Relaxed structures from a DFT study of an adatom of W on the Se face on free-standing monolayer WSSe (Janus 2H)

They can include metastable forms and reference structures, such as a clean host or a free molecule. Learned potentials proposed many of the starting structures, and made any amorphous part.

A slab (S36Se36W37, charge +1, net moment 3 μB), relaxed in r2SCAN+rVV10:
109
Lattice="19.4011 0 0 -9.7005 16.8018 0 0 0 19" pbc="T T F"
W 9.684 16.699 7.052
Se 0.003 1.946 8.643
Se -8.043 15.818 8.649
Se 3.251 1.886 8.677
Se 6.478 1.872 8.701
Se 9.701 1.869 8.707
Se 12.924 1.871 8.7
Se 16.153 1.886 8.676
Se -1.624 4.69 8.701
Se 1.627 4.689 8.702
Se 4.859 4.678 8.707
Se 8.087 4.67 8.712
Se 11.315 4.67 8.712
Se 14.544 4.678 8.706
Se -3.235 7.474 8.713
Se 0.001 7.474 8.712
Se 3.236 7.474 8.713
Se 6.469 7.466 8.716
Se 9.701 7.462 8.716
Se 12.934 7.466 8.715
Se -4.848 10.261 8.711
Se -1.616 10.269 8.713
Se 1.617 10.268 8.713
Se 4.849 10.261 8.712
Se 8.082 10.25 8.711
Se 11.32 10.25 8.711
Se -6.464 13.044 8.701
Se 6.465 13.043 8.702
Se 9.701 13.028 8.677
Se -3.232 13.066 8.705
Se 0.001 13.067 8.708
Se 3.233 13.065 8.706
Se 8.042 15.816 8.659
Se -4.834 15.872 8.692
Se -1.612 15.868 8.703
Se 1.612 15.868 8.703
Se 4.834 15.871 8.692
W 0.001 0.008 10.359
W 3.237 0.027 10.378
W 6.47 0.004 10.398
W 9.701 0.002 10.405
W 12.931 0.004 10.398
W 16.164 0.027 10.377
W 1.634 2.803 10.388
W 4.856 2.803 10.396
W 8.086 2.801 10.407
W 11.317 2.801 10.407
W 14.548 2.802 10.394
W 17.771 2.803 10.385
W 0.001 5.599 10.403
W 3.24 5.604 10.408
W 6.471 5.6 10.413
W 9.701 5.598 10.415
W 12.932 5.6 10.412
W 16.163 5.604 10.407
W -4.851 8.4 10.414
W -1.617 8.402 10.413
W 1.619 8.402 10.413
W 4.852 8.399 10.415
W 8.086 8.394 10.416
W 11.317 8.394 10.416
W -3.236 11.202 10.409
W 0.001 11.203 10.411
W 3.237 11.202 10.41
W 6.468 11.191 10.409
W 9.701 11.191 10.405
W 12.934 11.192 10.408
W -4.859 14.007 10.393
W -1.618 14.004 10.404
W 1.619 14.004 10.404
W 4.859 14.007 10.393
W 8.116 13.971 10.389
W 11.287 13.974 10.386
S 0.001 1.854 11.895
S 3.236 1.866 11.925
S 6.466 1.866 11.932
S 9.701 1.866 11.938
S 12.937 1.867 11.932
S 16.168 1.867 11.923
S -1.619 4.658 11.929
S 1.62 4.658 11.931
S 4.852 4.662 11.937
S 8.085 4.663 11.944
S 11.318 4.663 11.943
S 14.551 4.661 11.936
S -3.233 7.466 11.943
S 0 7.463 11.939
S 3.234 7.466 11.944
S 6.468 7.463 11.946
S 9.702 7.462 11.948
S 12.935 7.463 11.946
S -4.85 10.269 11.942
S -1.618 10.271 11.941
S 1.619 10.271 11.942
S 4.851 10.268 11.944
S 8.085 10.263 11.942
S 11.318 10.264 11.942
S -6.477 13.073 11.923
S -3.243 13.077 11.93
S 0 13.073 11.937
S 3.244 13.077 11.93
S 6.478 13.072 11.925
S 9.702 13.058 11.942
S -8.098 15.877 11.885
S -4.862 15.879 11.917
S -1.619 15.871 11.934
S 1.62 15.871 11.934
S 4.863 15.879 11.917
S 8.099 15.877 11.886

A slab (S36Se36W37, charge +1, net moment 5 μB), relaxed in HSE06:
109
Lattice="19.3317 0 0 -9.6658 16.7417 0 0 0 19" pbc="T T F"
W -9.234 16.493 6.869
Se 0.002 1.883 8.886
Se 3.237 1.883 8.888
Se 6.454 1.866 8.903
Se 9.667 1.862 8.907
Se 12.88 1.863 8.904
Se 16.095 1.869 8.896
Se -1.617 4.661 8.901
Se 1.614 4.663 8.903
Se 4.839 4.661 8.905
Se 8.057 4.653 8.908
Se 11.274 4.652 8.908
Se 14.493 4.656 8.904
Se -3.224 7.444 8.907
Se -0.001 7.445 8.908
Se 3.222 7.446 8.908
Se 6.443 7.441 8.909
Se 9.664 7.438 8.908
Se 12.886 7.439 8.907
Se -4.83 10.225 8.905
Se -1.611 10.232 8.908
Se 1.609 10.232 8.91
Se 4.828 10.229 8.908
Se 8.049 10.221 8.905
Se 11.277 10.22 8.903
Se -6.437 13.003 8.896
Se -3.22 13.02 8.905
Se -0.001 13.021 8.908
Se 3.218 13.02 8.908
Se 6.435 13.012 8.903
Se 9.654 12.997 8.888
Se -8.04 15.803 8.944
Se -4.813 15.815 8.896
Se -1.604 15.812 8.905
Se 1.608 15.812 8.907
Se 4.821 15.811 8.901
Se 8.036 15.799 8.886
W 3.245 0.029 10.586
W 6.449 0.003 10.596
W 9.666 0.003 10.602
W 12.885 0.003 10.599
W 16.102 0.006 10.59
W 19.314 0.01 10.595
W 1.619 2.792 10.589
W 4.838 2.797 10.595
W 8.057 2.793 10.602
W 11.275 2.792 10.602
W 14.493 2.794 10.596
W 17.711 2.794 10.59
W -0.002 5.58 10.598
W 3.224 5.584 10.6
W 6.446 5.583 10.604
W 9.666 5.581 10.604
W 12.885 5.581 10.602
W 16.106 5.582 10.599
W -1.613 8.371 10.602
W 1.61 8.371 10.604
W 4.832 8.371 10.604
W 8.054 8.368 10.604
W 11.275 8.367 10.602
W 14.497 8.369 10.602
W -3.225 11.161 10.601
W -0.002 11.162 10.604
W 3.221 11.162 10.604
W 6.443 11.158 10.6
W 9.663 11.154 10.595
W 12.888 11.155 10.596
W 8.058 13.944 10.589
W 11.263 13.917 10.586
W -4.841 13.956 10.591
W -1.612 13.954 10.601
W 1.61 13.953 10.602
W 4.833 13.954 10.598
S -0.003 1.865 12.113
S 3.227 1.867 12.124
S 6.445 1.863 12.125
S 9.666 1.862 12.13
S 12.887 1.862 12.127
S 16.106 1.862 12.12
S -1.615 4.647 12.123
S 1.612 4.647 12.121
S 4.834 4.652 12.127
S 8.056 4.651 12.131
S 11.276 4.651 12.131
S 14.497 4.65 12.127
S -3.224 7.44 12.129
S -0.002 7.438 12.128
S 3.221 7.441 12.13
S 6.443 7.441 12.131
S 9.666 7.44 12.131
S 12.886 7.44 12.13
S -4.835 10.23 12.127
S -1.615 10.232 12.129
S 1.609 10.232 12.13
S 4.833 10.232 12.13
S 8.054 10.229 12.127
S 11.275 10.229 12.125
S -6.451 13.018 12.119
S -3.231 13.026 12.122
S -0.003 13.024 12.129
S 3.223 13.025 12.128
S 6.447 13.023 12.121
S 9.663 13.014 12.124
S -8.052 15.81 12.092
S -4.833 15.82 12.119
S -1.611 15.814 12.127
S 1.611 15.814 12.129
S 4.834 15.817 12.123
S 8.049 15.812 12.113

A slab (S36Se36W37, charge +1, net moment 5 μB), relaxed in HSE06:
109
Lattice="19.3317 0 0 -9.6658 16.7417 0 0 0 19" pbc="T T F"
W 9.649 16.726 7.09
Se 3.255 1.879 8.628
Se 16.076 1.88 8.626
Se 0 2.013 8.568
Se 9.666 12.982 8.626
Se -7.92 15.734 8.568
Se 7.911 15.729 8.565
Se 6.463 1.864 8.673
Se 9.665 1.86 8.685
Se 12.867 1.864 8.672
Se -1.63 4.691 8.654
Se 1.629 4.691 8.655
Se 4.846 4.665 8.673
Se 8.059 4.653 8.685
Se 11.271 4.653 8.685
Se 14.484 4.665 8.672
Se 6.444 7.44 8.685
Se 9.665 7.435 8.685
Se 12.886 7.44 8.685
Se -3.226 7.452 8.682
Se -0.001 7.454 8.68
Se 3.225 7.452 8.683
Se -4.825 10.221 8.682
Se -1.609 10.232 8.688
Se 1.608 10.232 8.689
Se 4.823 10.221 8.682
Se 8.048 10.211 8.672
Se 11.283 10.211 8.672
Se -6.418 12.984 8.654
Se -3.211 13.014 8.68
Se -0.001 13.018 8.689
Se 3.209 13.014 8.679
Se 6.417 12.982 8.653
Se -4.788 15.807 8.655
Se -1.6 15.808 8.683
Se 1.597 15.808 8.682
Se 4.785 15.808 8.654
W 9.663 16.74 10.203
W 3.243 0.019 10.319
W 16.088 0.02 10.317
W 1.637 2.799 10.319
W 17.694 2.799 10.318
W 8.061 13.923 10.317
W 11.271 13.924 10.318
W 6.452 0.003 10.368
W 9.665 0.001 10.382
W 12.878 0.003 10.367
W 4.839 2.794 10.353
W 8.057 2.793 10.379
W 11.273 2.793 10.378
W 14.492 2.793 10.352
W -0.001 5.578 10.355
W 3.228 5.586 10.368
W 6.447 5.581 10.379
W 9.665 5.58 10.383
W 12.883 5.581 10.378
W 16.102 5.586 10.367
W -1.613 8.37 10.38
W 1.612 8.37 10.38
W 4.834 8.369 10.382
W 8.055 8.367 10.378
W 11.275 8.366 10.378
W 14.497 8.369 10.381
W -3.223 11.159 10.38
W -0.001 11.161 10.385
W 3.222 11.16 10.38
W 6.442 11.151 10.367
W 9.665 11.154 10.352
W 12.889 11.152 10.367
W -4.835 13.952 10.356
W -1.611 13.952 10.38
W 1.61 13.952 10.38
W 4.834 13.952 10.354
S -0.001 1.817 11.778
S -8.092 15.832 11.778
S 8.088 15.831 11.777
S 3.216 1.857 11.863
S 6.438 1.862 11.895
S 9.665 1.862 11.908
S 12.893 1.862 11.894
S 16.114 1.856 11.862
S -1.613 4.632 11.874
S 1.611 4.632 11.875
S 4.832 4.644 11.895
S 8.054 4.65 11.909
S 11.277 4.65 11.909
S 14.499 4.643 11.894
S -3.223 7.436 11.905
S -0.001 7.427 11.898
S 3.222 7.436 11.906
S 6.445 7.439 11.908
S 9.665 7.441 11.909
S 12.885 7.439 11.908
S -4.838 10.232 11.905
S -1.614 10.229 11.91
S 1.612 10.23 11.91
S 4.836 10.232 11.906
S 8.06 10.234 11.895
S 11.271 10.234 11.894
S -6.461 13.029 11.875
S -3.234 13.027 11.898
S 0 13.023 11.91
S 3.233 13.028 11.898
S 6.46 13.029 11.874
S 9.665 13.027 11.862
S -4.848 15.821 11.875
S -1.615 15.814 11.906
S 1.613 15.814 11.906
S 4.847 15.821 11.874

A slab (S36Se36W37, net moment 6 μB), relaxed in HSE06:
109
Lattice="19.3317 0 0 -9.6658 16.7417 0 0 0 19" pbc="T T F"
W 17.72 0.928 6.771
Se -0.003 1.858 8.981
Se 3.226 1.863 9.005
Se 6.445 1.861 9.007
Se 9.665 1.861 9.007
Se 12.884 1.863 9.005
Se 16.113 1.858 8.981
Se -1.611 4.656 8.996
Se 1.616 4.652 9.005
Se 4.835 4.652 9.009
Se 8.055 4.651 9.009
Se 11.275 4.652 9.009
Se 14.494 4.652 9.005
Se -3.223 7.442 9.005
Se 0.001 7.442 9.005
Se 3.224 7.441 9.007
Se 6.445 7.44 9.009
Se 9.665 7.44 9.009
Se 12.887 7.442 9.007
Se -4.833 10.231 9.006
Se -1.611 10.231 9.005
Se 1.611 10.231 9.006
Se 4.833 10.229 9.007
Se 8.055 10.229 9.009
Se 11.277 10.23 9.007
Se -6.444 13.02 9.005
Se -3.222 13.021 9.005
Se 0 13.021 9.005
Se 3.222 13.02 9.005
Se 6.445 13.016 9.005
Se 9.665 13.017 9.005
Se -8.05 15.809 8.996
Se -4.832 15.812 9.005
Se -1.611 15.812 9.006
Se 1.61 15.812 9.005
Se 4.828 15.809 8.996
Se 8.055 15.815 8.981
W 0.001 0 10.684
W 3.221 0.001 10.695
W 6.444 0 10.7
W 9.666 0 10.7
W 12.889 0.001 10.695
W 16.109 0 10.684
W -1.611 2.791 10.684
W 1.617 2.794 10.703
W 4.835 2.79 10.701
W 8.055 2.79 10.702
W 11.275 2.79 10.701
W 14.493 2.794 10.703
W -3.222 5.579 10.695
W 0.001 5.579 10.695
W 3.223 5.582 10.701
W 6.445 5.581 10.703
W 9.665 5.581 10.703
W 12.887 5.582 10.701
W -4.833 8.371 10.7
W -1.611 8.371 10.698
W 1.611 8.371 10.7
W 4.833 8.371 10.702
W 8.055 8.37 10.703
W 11.277 8.371 10.702
W -6.444 11.161 10.7
W -3.222 11.161 10.699
W 0 11.161 10.699
W 3.222 11.161 10.7
W 6.443 11.159 10.701
W 9.667 11.159 10.701
W 8.055 13.944 10.703
W -8.057 13.952 10.695
W -4.833 13.952 10.698
W -1.611 13.951 10.699
W 1.611 13.951 10.698
W 4.835 13.952 10.695
S -0.003 1.859 12.212
S 3.223 1.859 12.226
S 6.444 1.859 12.228
S 9.666 1.859 12.228
S 12.887 1.86 12.226
S 16.113 1.859 12.212
S -1.611 4.646 12.218
S 8.055 4.65 12.229
S 1.611 4.651 12.226
S 4.833 4.65 12.228
S 11.277 4.65 12.228
S 14.499 4.652 12.226
S -3.221 7.438 12.223
S -0.001 7.438 12.223
S 3.221 7.442 12.228
S 6.444 7.441 12.229
S 9.667 7.441 12.229
S 12.889 7.442 12.228
S -4.832 10.231 12.226
S -1.611 10.231 12.225
S 1.611 10.231 12.226
S 4.832 10.231 12.228
S 8.055 10.231 12.228
S 11.278 10.231 12.228
S -6.445 13.023 12.223
S -3.222 13.022 12.225
S 0.001 13.022 12.225
S 3.224 13.023 12.223
S 6.443 13.021 12.226
S 9.667 13.021 12.226
S -8.059 15.814 12.218
S -4.835 15.812 12.223
S -1.611 15.811 12.226
S 1.614 15.812 12.223
S 4.837 15.814 12.218
S 8.055 15.815 12.212

A slab (S36Se36W37, charge +2, net moment 4 μB), relaxed in HSE06:
109
Lattice="19.3317 0 0 -9.6658 16.7417 0 0 0 19" pbc="T T F"
W -8.076 15.858 6.669
Se -0.016 1.882 9.087
Se 3.218 1.882 9.087
Se 6.443 1.873 9.099
Se 9.661 1.866 9.104
Se 12.872 1.866 9.105
Se 16.09 1.873 9.099
Se -1.628 4.664 9.101
Se 1.601 4.666 9.102
Se 4.829 4.664 9.1
Se 8.046 4.658 9.104
Se 11.267 4.659 9.106
Se 14.488 4.658 9.104
Se -3.231 7.449 9.105
Se -0.008 7.449 9.105
Se 3.21 7.449 9.105
Se 6.433 7.449 9.105
Se 9.657 7.442 9.104
Se 12.876 7.442 9.104
Se -4.836 10.228 9.102
Se -1.62 10.234 9.105
Se 1.601 10.239 9.108
Se 4.822 10.234 9.105
Se 8.038 10.228 9.102
Se 11.267 10.228 9.097
Se -6.445 13.01 9.088
Se -3.225 13.025 9.1
Se -0.006 13.024 9.106
Se 3.208 13.024 9.107
Se 6.427 13.025 9.1
Se 9.646 13.01 9.088
Se -4.823 15.815 9.089
Se -1.613 15.816 9.1
Se 1.601 15.819 9.105
Se 4.815 15.815 9.1
Se 8.025 15.815 9.09
Se -8.065 15.82 9.155
W 3.246 0.024 10.785
W 6.44 0.01 10.791
W 9.653 0.004 10.799
W 12.88 0.004 10.799
W 16.093 0.01 10.791
W 19.288 0.024 10.786
W 1.601 2.795 10.787
W 4.822 2.798 10.79
W 8.051 2.797 10.798
W 11.267 2.802 10.801
W 14.482 2.797 10.798
W 17.712 2.798 10.791
W -0.017 5.585 10.797
W 3.218 5.585 10.797
W 6.436 5.591 10.799
W 9.653 5.583 10.801
W 12.881 5.583 10.801
W 16.097 5.591 10.799
W -1.618 8.374 10.801
W 1.601 8.381 10.802
W 4.82 8.374 10.801
W 8.048 8.371 10.8
W 11.267 8.378 10.798
W 14.485 8.371 10.799
W -3.232 11.17 10.797
W -0.015 11.164 10.802
W 3.216 11.164 10.802
W 6.433 11.17 10.797
W 9.653 11.16 10.791
W 12.881 11.16 10.791
W 11.267 13.923 10.785
W -4.848 13.956 10.787
W -1.618 13.958 10.797
W 1.601 13.963 10.801
W 4.819 13.958 10.797
W 8.05 13.956 10.787
S -0.012 1.868 12.321
S 3.214 1.868 12.321
S 6.434 1.869 12.321
S 9.659 1.865 12.329
S 12.875 1.865 12.329
S 16.099 1.869 12.321
S -1.626 4.653 12.325
S 1.601 4.653 12.319
S 4.828 4.653 12.325
S 8.042 4.654 12.329
S 11.267 4.66 12.331
S 14.491 4.654 12.329
S -3.233 7.449 12.329
S -0.008 7.443 12.329
S 3.209 7.443 12.329
S 6.435 7.449 12.329
S 9.659 7.444 12.329
S 12.874 7.444 12.329
S -4.843 10.234 12.324
S -1.627 10.236 12.329
S 1.601 10.24 12.331
S 4.828 10.235 12.33
S 8.044 10.235 12.324
S 11.267 10.239 12.322
S -6.456 13.02 12.32
S -3.237 13.033 12.321
S -0.009 13.027 12.328
S 3.211 13.027 12.328
S 6.439 13.033 12.321
S 9.658 13.019 12.32
S -8.065 15.82 12.282
S -4.836 15.818 12.319
S -1.624 15.818 12.326
S 1.601 15.822 12.329
S 4.826 15.818 12.326
S 8.037 15.818 12.319

A slab (S36Se36W37, charge -1, net moment 5 μB), relaxed in r2SCAN+rVV10:
109
Lattice="19.4011 0 0 -9.7005 16.8018 0 0 0 19" pbc="T T F"
W 8.111 13.982 7.085
Se 6.355 13.003 8.456
Se 9.836 12.995 8.536
Se 8.089 15.991 8.457
Se 0.007 1.896 8.639
Se 4.827 10.247 8.639
Se 8.087 10.248 8.613
Se 11.343 10.237 8.648
Se -6.426 13.063 8.649
Se -8.064 15.877 8.614
Se 4.827 15.882 8.63
Se 3.242 1.874 8.661
Se 6.472 1.868 8.679
Se 9.7 1.867 8.686
Se 12.927 1.874 8.682
Se 16.147 1.862 8.676
Se -1.623 4.67 8.671
Se 1.616 4.676 8.667
Se 4.85 4.668 8.672
Se 8.086 4.664 8.679
Se 11.318 4.664 8.684
Se 14.55 4.666 8.681
Se -3.231 7.466 8.681
Se -0.003 7.47 8.674
Se 3.226 7.465 8.667
Se 6.465 7.458 8.66
Se 9.707 7.456 8.665
Se 12.944 7.457 8.678
Se -4.838 10.261 8.674
Se -1.614 10.267 8.681
Se 1.61 10.272 8.672
Se -3.219 13.066 8.679
Se 0 13.07 8.682
Se 3.225 13.088 8.677
Se -4.836 15.87 8.667
Se -1.614 15.869 8.685
Se 1.608 15.872 8.682
W 8.091 13.997 10.203
W 0.011 0 10.302
W 3.233 0 10.348
W 8.084 8.403 10.347
W 6.471 11.193 10.301
W 9.7 11.179 10.319
W -8.063 14.015 10.32
W 6.467 0.001 10.377
W 9.697 0.003 10.385
W 12.93 0.003 10.371
W -1.615 2.794 10.354
W 1.617 2.802 10.356
W 4.85 2.802 10.37
W 8.083 2.802 10.381
W 11.314 2.802 10.384
W 14.547 2.805 10.38
W -3.234 5.599 10.378
W -0.002 5.602 10.369
W 3.232 5.602 10.369
W 6.466 5.601 10.369
W 9.7 5.602 10.375
W 12.937 5.599 10.382
W -4.848 8.399 10.377
W -1.615 8.4 10.378
W 1.615 8.402 10.369
W 4.849 8.4 10.356
W 11.322 8.395 10.365
W -6.465 11.201 10.354
W -3.231 11.2 10.378
W 0.001 11.203 10.379
W 3.24 11.203 10.355
W -4.842 14.002 10.367
W -1.614 14.001 10.383
W 1.61 14.003 10.381
W 4.847 14.059 10.365
W 6.417 16.774 10.365
S 6.515 13.091 11.783
S 9.668 13.088 11.783
S 8.088 15.815 11.783
S -0.002 1.842 11.868
S 16.174 1.848 11.888
S 3.226 1.86 11.888
S 6.461 1.869 11.906
S 9.697 1.87 11.915
S 12.934 1.866 11.909
S -1.613 4.654 11.896
S 1.615 4.662 11.895
S 4.847 4.67 11.9
S 8.08 4.673 11.905
S 11.315 4.672 11.911
S 14.554 4.667 11.913
S -3.231 7.467 11.908
S 0.004 7.465 11.903
S 3.237 7.472 11.895
S 6.47 7.479 11.887
S 9.694 7.479 11.893
S 12.933 7.47 11.906
S -4.858 10.272 11.9
S -1.615 10.266 11.909
S 1.63 10.271 11.897
S 4.871 10.282 11.868
S 8.077 10.286 11.853
S 11.305 10.277 11.878
S -6.48 13.074 11.879
S -3.236 13.068 11.907
S 0.002 13.065 11.914
S 3.253 13.073 11.889
S -8.101 15.866 11.856
S -4.862 15.87 11.894
S -1.622 15.87 11.912
S 1.618 15.87 11.91
S 4.838 15.875 11.911

A slab (S36Se36W37, charge -1, net moment 3 μB), relaxed in r2SCAN+rVV10:
109
Lattice="19.4011 0 0 -9.7005 16.8018 0 0 0 19" pbc="T T F"
W 9.701 16.627 7.188
Se 0 1.945 8.346
Se -7.794 15.789 8.271
Se 7.795 15.791 8.27
Se 9.701 13.063 8.44
Se 3.276 1.884 8.493
Se 16.127 1.885 8.494
Se -1.631 4.669 8.532
Se 1.632 4.669 8.532
Se 0 7.465 8.549
Se -4.832 10.258 8.548
Se 4.834 10.258 8.547
Se 8.075 10.26 8.525
Se 11.328 10.26 8.525
Se -6.426 13.035 8.51
Se 6.428 13.035 8.511
Se -4.782 15.879 8.547
Se 4.784 15.88 8.548
Se 6.493 1.87 8.567
Se 9.701 1.867 8.584
Se 12.909 1.87 8.567
Se 4.865 4.676 8.552
Se 8.09 4.668 8.57
Se 11.313 4.668 8.57
Se 14.537 4.676 8.552
Se -3.232 7.467 8.552
Se 3.233 7.468 8.552
Se 6.467 7.467 8.554
Se 9.701 7.465 8.553
Se 12.936 7.467 8.555
Se -1.61 10.265 8.561
Se 1.612 10.265 8.561
Se -3.212 13.065 8.557
Se 0.001 13.066 8.574
Se 3.213 13.065 8.557
Se -1.599 15.868 8.581
Se 1.601 15.868 8.581
W 9.701 16.746 10.044
W 8.09 14.005 10.145
W 11.314 14.004 10.145
W 3.275 0.044 10.212
W 16.128 0.044 10.213
W 1.665 2.772 10.203
W 4.861 2.804 10.24
W 14.542 2.804 10.241
W 17.737 2.771 10.204
W -3.234 5.599 10.244
W 0.001 5.583 10.228
W 3.236 5.599 10.243
W 8.086 8.409 10.243
W 11.317 8.409 10.243
W -6.46 11.196 10.229
W 6.461 11.196 10.229
W 9.701 11.218 10.194
W -4.844 14.002 10.23
W 4.846 14.002 10.23
W 6.488 0.004 10.273
W 9.701 0.001 10.286
W 12.915 0.004 10.273
W 8.089 2.808 10.275
W 11.313 2.808 10.276
W 6.472 5.608 10.259
W 9.701 5.609 10.264
W 12.93 5.608 10.259
W -4.847 8.4 10.252
W -1.615 8.394 10.253
W 1.616 8.394 10.252
W 4.848 8.4 10.251
W -3.229 11.197 10.255
W 0.001 11.195 10.265
W 3.23 11.198 10.255
W -1.613 13.998 10.273
W 1.614 13.998 10.273
S 0.001 1.778 11.625
S -8.119 15.892 11.63
S 8.12 15.892 11.63
S -1.611 4.631 11.749
S 1.612 4.631 11.749
S -6.499 13.089 11.727
S 6.501 13.089 11.727
S 9.701 13.108 11.686
S 3.235 1.867 11.757
S 6.463 1.876 11.796
S 9.701 1.874 11.811
S 12.939 1.876 11.796
S 16.167 1.868 11.758
S 4.848 4.668 11.778
S 8.084 4.681 11.797
S 11.318 4.681 11.798
S 14.555 4.668 11.778
S 0.001 7.443 11.772
S -3.231 7.459 11.781
S 3.232 7.459 11.781
S 6.471 7.48 11.781
S 9.701 7.487 11.78
S 12.931 7.48 11.781
S -4.856 10.271 11.777
S -1.618 10.257 11.789
S 1.62 10.257 11.788
S 4.857 10.271 11.777
S 8.098 10.294 11.75
S 11.305 10.294 11.75
S -3.247 13.066 11.784
S 0.001 13.057 11.802
S 3.249 13.066 11.784
S -4.861 15.867 11.77
S -1.616 15.862 11.812
S 1.617 15.862 11.812
S 4.863 15.867 11.771

A slab (S36Se36W37, charge -1, net moment 1 μB), relaxed in r2SCAN+rVV10:
109
Lattice="19.4011 0 0 -9.7005 16.8018 0 0 0 19" pbc="T T F"
W 19.383 0.007 7.212
Se -0.016 2.11 8.233
Se 7.863 15.762 8.235
Se -7.886 15.755 8.28
Se 3.259 1.876 8.471
Se 6.486 1.867 8.544
Se 12.914 1.87 8.544
Se 16.136 1.886 8.463
Se -1.645 4.701 8.525
Se 1.642 4.69 8.531
Se 4.861 4.681 8.543
Se 14.538 4.684 8.543
Se 0.002 7.476 8.549
Se 8.078 10.253 8.544
Se 11.327 10.253 8.544
Se -6.444 13.032 8.527
Se 6.461 13.035 8.532
Se 9.706 13.043 8.471
Se 3.228 13.063 8.549
Se -4.807 15.868 8.528
Se 4.807 15.877 8.527
Se 9.7 1.866 8.56
Se 8.087 4.669 8.559
Se 11.313 4.67 8.56
Se -3.235 7.479 8.554
Se 3.237 7.476 8.554
Se 6.468 7.468 8.56
Se 9.701 7.464 8.559
Se 12.935 7.469 8.56
Se -4.839 10.26 8.556
Se -1.612 10.268 8.56
Se 1.617 10.268 8.559
Se 4.845 10.262 8.555
Se -3.22 13.061 8.551
Se 0.003 13.064 8.56
Se -1.604 15.864 8.556
Se 1.607 15.865 8.555
W 19.391 0 9.993
W 3.257 0.038 10.188
W 6.478 -0.001 10.245
W 12.923 0.003 10.245
W 16.153 0.055 10.182
W 1.664 2.779 10.191
W 4.851 2.799 10.219
W 14.548 2.802 10.22
W 17.729 2.787 10.181
W -3.24 5.609 10.244
W 0 5.592 10.223
W 3.239 5.607 10.245
W -6.46 11.194 10.245
W 6.465 11.194 10.246
W 9.703 11.202 10.219
W -4.849 14.002 10.228
W 4.858 14.007 10.225
W 8.127 13.975 10.193
W 11.298 13.963 10.187
W 8.086 2.802 10.255
W 11.314 2.803 10.255
W 6.47 5.601 10.254
W 9.7 5.602 10.26
W 12.93 5.603 10.255
W -4.848 8.402 10.259
W -1.614 8.4 10.254
W 1.618 8.4 10.254
W 4.85 8.402 10.258
W 8.086 8.4 10.254
W 11.318 8.399 10.255
W -3.229 11.199 10.256
W 0.003 11.2 10.259
W 3.235 11.201 10.254
W -1.612 14 10.256
W 1.619 14 10.255
W 0.001 16.8 10.259
S -0.007 1.794 11.598
S -8.148 15.906 11.599
S 8.141 15.91 11.603
S 3.229 1.861 11.735
S 16.171 1.866 11.735
S -1.612 4.637 11.741
S 1.61 4.635 11.743
S -6.483 13.084 11.749
S 6.492 13.09 11.743
S 9.704 13.076 11.735
S -4.872 15.875 11.749
S 4.878 15.881 11.742
S 6.456 1.868 11.77
S 9.7 1.867 11.787
S 12.944 1.87 11.771
S 4.846 4.655 11.77
S 8.082 4.666 11.787
S 11.318 4.668 11.788
S 14.554 4.658 11.771
S 0.002 7.448 11.773
S -3.229 7.464 11.785
S 3.232 7.463 11.785
S 6.468 7.468 11.786
S 9.701 7.471 11.787
S 12.934 7.469 11.787
S -4.849 10.271 11.786
S -1.614 10.265 11.788
S 1.621 10.266 11.787
S 4.854 10.272 11.786
S 8.093 10.278 11.771
S 11.312 10.278 11.77
S -3.242 13.074 11.777
S 0.004 13.068 11.788
S 3.252 13.077 11.773
S -1.619 15.867 11.786
S 1.622 15.867 11.786

A slab (S36Se36W37, charge -1, net moment 5 μB), relaxed in r2SCAN+rVV10:
109
Lattice="19.4011 0 0 -9.7005 16.8018 0 0 0 19" pbc="T T F"
W 17.787 0.928 6.809
Se -0.016 1.857 8.886
Se 16.186 1.858 8.885
Se -1.616 4.678 8.935
Se -8.075 15.864 8.935
Se 4.842 15.864 8.935
Se 8.084 15.887 8.886
Se 3.234 1.875 8.953
Se 6.468 1.868 8.958
Se 9.7 1.868 8.958
Se 12.934 1.875 8.952
Se 1.624 4.663 8.954
Se 4.852 4.668 8.963
Se 8.084 4.672 8.96
Se 11.316 4.669 8.963
Se 14.545 4.661 8.955
Se -3.235 7.465 8.956
Se 0.002 7.465 8.956
Se 3.235 7.467 8.958
Se 6.471 7.466 8.96
Se 9.697 7.466 8.96
Se 12.933 7.467 8.958
Se -4.852 10.267 8.957
Se -1.616 10.271 8.951
Se 1.619 10.267 8.957
Se 4.852 10.267 8.959
Se 8.084 10.267 8.963
Se 11.317 10.267 8.958
Se -6.47 13.068 8.956
Se -3.23 13.067 8.95
Se -0.002 13.066 8.951
Se 3.237 13.069 8.956
Se 6.474 13.065 8.953
Se 9.694 13.065 8.954
Se -4.851 15.871 8.956
Se -1.616 15.871 8.957
Se 1.619 15.871 8.956
W 3.228 0.009 10.647
W 12.941 0.009 10.648
W 16.176 0.005 10.616
W 19.395 0.004 10.617
W 17.785 2.792 10.616
W 0.005 5.591 10.648
W 16.165 5.591 10.648
W 4.861 14.003 10.648
W 11.308 14.003 10.648
W 6.467 0 10.655
W 9.702 -0.001 10.655
W 1.616 2.799 10.666
W 4.854 2.8 10.658
W 8.084 2.802 10.658
W 11.315 2.8 10.658
W 14.551 2.798 10.666
W 3.235 5.604 10.658
W 6.469 5.602 10.66
W 9.7 5.602 10.66
W 12.934 5.604 10.658
W -4.849 8.4 10.655
W -1.617 8.404 10.651
W 1.617 8.4 10.655
W 4.852 8.4 10.659
W 8.084 8.4 10.66
W 11.316 8.4 10.659
W -6.467 11.202 10.655
W -3.232 11.202 10.652
W -0.001 11.202 10.652
W 3.234 11.203 10.655
W 6.465 11.2 10.658
W 9.703 11.2 10.658
W -4.847 13.999 10.651
W -1.616 14 10.652
W 1.614 13.999 10.651
W 8.083 14.002 10.666
S -0.014 1.859 12.164
S 3.232 1.869 12.186
S 6.468 1.864 12.188
S 9.7 1.864 12.187
S 12.936 1.868 12.186
S 16.182 1.859 12.163
S -1.616 4.653 12.167
S 1.618 4.664 12.186
S 4.85 4.667 12.187
S 8.084 4.667 12.191
S 11.318 4.667 12.188
S 14.551 4.664 12.186
S -3.23 7.46 12.179
S -0.003 7.46 12.179
S 3.232 7.469 12.188
S 6.467 7.468 12.191
S 9.701 7.468 12.191
S 12.936 7.469 12.188
S -4.848 10.269 12.183
S -1.616 10.269 12.183
S 1.615 10.269 12.183
S 4.848 10.269 12.188
S 8.084 10.269 12.187
S 11.32 10.269 12.188
S -6.471 13.075 12.179
S -3.232 13.067 12.183
S -0.001 13.068 12.183
S 3.238 13.075 12.179
S 6.469 13.069 12.186
S 9.699 13.07 12.186
S -8.095 15.876 12.167
S -4.857 15.869 12.178
S -1.616 15.867 12.183
S 1.625 15.869 12.178
S 4.863 15.876 12.166
S 8.084 15.884 12.163
